Relaxed structures: V2Se

Sheets with different numbers of (001) layers were taken from layered V2Se, stacked as in the bulk. Each sheet stands free in vacuum, and its atoms and in-plane lattice relaxed.

A sheet of V2Se (P4/nmm), 1 layer, relaxed in r2SCAN+D3(BJ):
6
Lattice="3.1289 0 0 0 3.1289 0 0 0 19.7305" pbc="T T F"
Se 0 1.564 6.553
V 1.564 0 7.738
V 0 1.564 9.181
V 1.564 0 10.55
V 0 1.564 11.993
Se 1.564 0 13.177

A sheet of V2Se (P4/nmm), 1 layer, relaxed in rVV10:
6
Lattice="3.1722 0 0 0 3.1722 0 0 0 19.7305" pbc="T T F"
Se 0 1.586 6.495
V 1.586 0 7.726
V 0 1.586 9.176
V 1.586 0 10.555
V 0 1.586 12.005
Se 1.586 0 13.235

A sheet of V2Se (P4/nmm), 2 layers, relaxed in r2SCAN+D3(BJ):
12
Lattice="3.1285 0 0 0 3.1285 0 0 0 29.4977" pbc="T T F"
Se 0 1.564 6.689
V 1.564 0 7.877
V 0 1.564 9.316
V 1.564 0 10.683
V 0 1.564 12.134
Se 1.564 0 13.3
Se 0 1.564 16.198
V 1.564 0 17.364
V 0 1.564 18.815
V 1.564 0 20.181
V 0 1.564 21.621
Se 1.564 0 22.808

A sheet of V2Se (P4/nmm), 2 layers, relaxed in rVV10:
12
Lattice="3.173 0 0 0 3.173 0 0 0 29.4977" pbc="T T F"
Se 0 1.586 6.495
V 1.586 0 7.727
V 0 1.586 9.176
V 1.586 0 10.553
V 0 1.586 12.009
Se 1.586 0 13.231
Se 0 1.586 16.267
V 1.586 0 17.489
V 0 1.586 18.945
V 1.586 0 20.322
V 0 1.586 21.771
Se 1.586 0 23.003

A sheet of V2Se (P4/nmm), 3 layers, relaxed in r2SCAN+D3(BJ):
18
Lattice="3.1284 0 0 0 3.1284 0 0 0 39.2649" pbc="T T F"
Se 0 1.564 6.829
V 1.564 0 8.016
V 0 1.564 9.456
V 1.564 0 10.823
V 0 1.564 12.274
Se 1.564 0 13.44
Se 0 1.564 16.334
V 1.564 0 17.501
V 0 1.564 18.951
V 1.564 0 20.314
V 0 1.564 21.764
Se 1.564 0 22.931
Se 0 1.564 25.825
V 1.564 0 26.991
V 0 1.564 28.442
V 1.564 0 29.809
V 0 1.564 31.248
Se 1.564 0 32.436

A sheet of V2Se (P4/nmm), 3 layers, relaxed in rVV10:
18
Lattice="3.1733 0 0 0 3.1733 0 0 0 39.2649" pbc="T T F"
Se 0 1.587 6.496
V 1.587 0 7.727
V 0 1.587 9.176
V 1.587 0 10.553
V 0 1.587 12.009
Se 1.587 0 13.231
Se 0 1.587 16.267
V 1.587 0 17.49
V 0 1.587 18.945
V 1.587 0 20.32
V 0 1.587 21.775
Se 1.587 0 22.998
Se 0 1.587 26.034
V 1.587 0 27.256
V 0 1.587 28.712
V 1.587 0 30.089
V 0 1.587 31.538
Se 1.587 0 32.769
